Relaxed crystal structures

Ga2TeS (P63mc), relaxed in r2SCAN+rVV10:
{"group": "P6_3mc", "cell": {"a": 3.842, "c": 16.246}, "sites": [["Ga", "2b", "1/3", "2/3", 0.1733], ["Ga", "2b", "1/3", "2/3", 0.3228], ["S", "2b", "1/3", "2/3", 0.6142], ["Te", "2b", "1/3", "2/3", 0.9064]]}

GaAlTeS (P63mc), relaxed in r2SCAN+rVV10:
{"group": "P6_3mc", "cell": {"a": 3.826, "c": 16.356}, "sites": [["Al", "2b", "1/3", "2/3", 0.17], ["Ga", "2b", "1/3", "2/3", 0.3211], ["S", "2b", "1/3", "2/3", 0.6154], ["Te", "2b", "1/3", "2/3", 0.9056]]}

GaAlTeS (R3m), relaxed in r2SCAN+rVV10:
{"group": "R3m", "cell": {"a": 3.825, "c": 24.503}, "sites": [["Al", "3a", 0, 0, 0], ["Ga", "3a", 0, 0, 0.1009], ["S", "3a", 0, 0, 0.2967], ["Te", "3a", 0, 0, 0.4906]]}

Sb2TeS2 (Pnma), relaxed in r2SCAN+rVV10:
{"group": "Pnma", "cell": {"a": 12.604, "b": 4.001, "c": 11.669}, "sites": [["Sb", "4c", 0.5316, 0.25, 0.1857], ["Sb", "4c", 0.6315, 0.75, 0.4692], ["Te", "4c", 0.6371, 0.75, 0.0553], ["S", "4c", 0.6857, 0.25, 0.3243], ["S", "4c", 0.4537, 0.75, 0.3825]]}

Ga4Al2Te3S3 (Cm), relaxed in r2SCAN+rVV10:
{"group": "Cm", "cell": {"a": 6.64, "b": 11.503, "c": 8.428, "beta": 105.25}, "sites": [["Ga", "2a", 0.0677, 0, 0.203], ["Al", "4b", 0.0604, 0.3335, 0.182], ["Ga", "2a", 0.1681, 0, 0.5031], ["Ga", "4b", 0.1616, 0.3335, 0.486], ["S", "2a", 0.3608, 0, 0.0758], ["S", "4b", 0.3574, 0.3321, 0.0766], ["Te", "2a", 0.5582, 0, 0.6608], ["Te", "4b", 0.5509, 0.3311, 0.6599]]}

Ge2TeS (Pmc21), relaxed in r2SCAN+rVV10:
{"group": "Pmc2_1", "cell": {"a": 3.879, "b": 4.613, "c": 11.11}, "sites": [["Ge", "2a", 0, 0.907, 0.125], ["S", "2b", 0.5, 0.2345, 0.1603], ["Ge", "2b", 0.5, 0.3158, 0.3729], ["Te", "2a", 0, 0.7291, 0.3673]]}

KScTeS (R3m), relaxed in r2SCAN+rVV10:
{"group": "R3m", "cell": {"a": 4.027, "c": 23.082}, "sites": [["K", "3a", 0, 0, 0], ["Sc", "3a", 0, 0, 0.5179], ["S", "3a", 0, 0, 0.2404], ["Te", "3a", 0, 0, 0.7754]]}

Ga4Al2Te3S3 (Cmc21), relaxed in r2SCAN+rVV10:
{"group": "Cmc2_1", "cell": {"a": 3.84, "b": 16.671, "c": 19.637}, "sites": [["Ga", "4a", 0, 0.1763, 0.0076], ["Ga", "4a", 0, 0.3213, 0.9907], ["Al", "4a", 0, 0.6926, 0.1688], ["Ga", "4a", 0, 0.8413, 0.1651], ["Al", "4a", 0, 0.1936, 0.329], ["Ga", "4a", 0, 0.3421, 0.3364], ["S", "4a", 0, 0.6263, 0.0679], ["Te", "4a", 0, 0.9097, 0.041], ["S", "4a", 0, 0.1398, 0.2212], ["Te", "4a", 0, 0.4269, 0.2213], ["S", "4a", 0, 0.6353, 0.3748], ["Te", "4a", 0, 0.9198, 0.4016]]}

Ga4Al2Te3S3 (Cm), relaxed in r2SCAN+rVV10:
{"group": "Cm", "cell": {"a": 22.481, "b": 3.853, "c": 9.984, "beta": 131.53}, "sites": [["Al", "2a", 0.0512, 0, 0.1651], ["Al", "2a", 0.3868, 0, 0.0302], ["Ga", "2a", 0.9501, 0, 0.8372], ["Ga", "2a", 0.2566, 0, 0.9515], ["Ga", "2a", 0.5629, 0, 0.7755], ["Ga", "2a", 0.6547, 0, 0.099], ["S", "2a", 0.9613, 0, 0.2037], ["S", "2a", 0.3693, 0, 0.7768], ["S", "2a", 0.6281, 0, 0.2928], ["Te", "2a", 0.6621, 0, 0.7197], ["Te", "2a", 0.2594, 0, 0.2265], ["Te", "2a", 0.9587, 0, 0.5859]]}
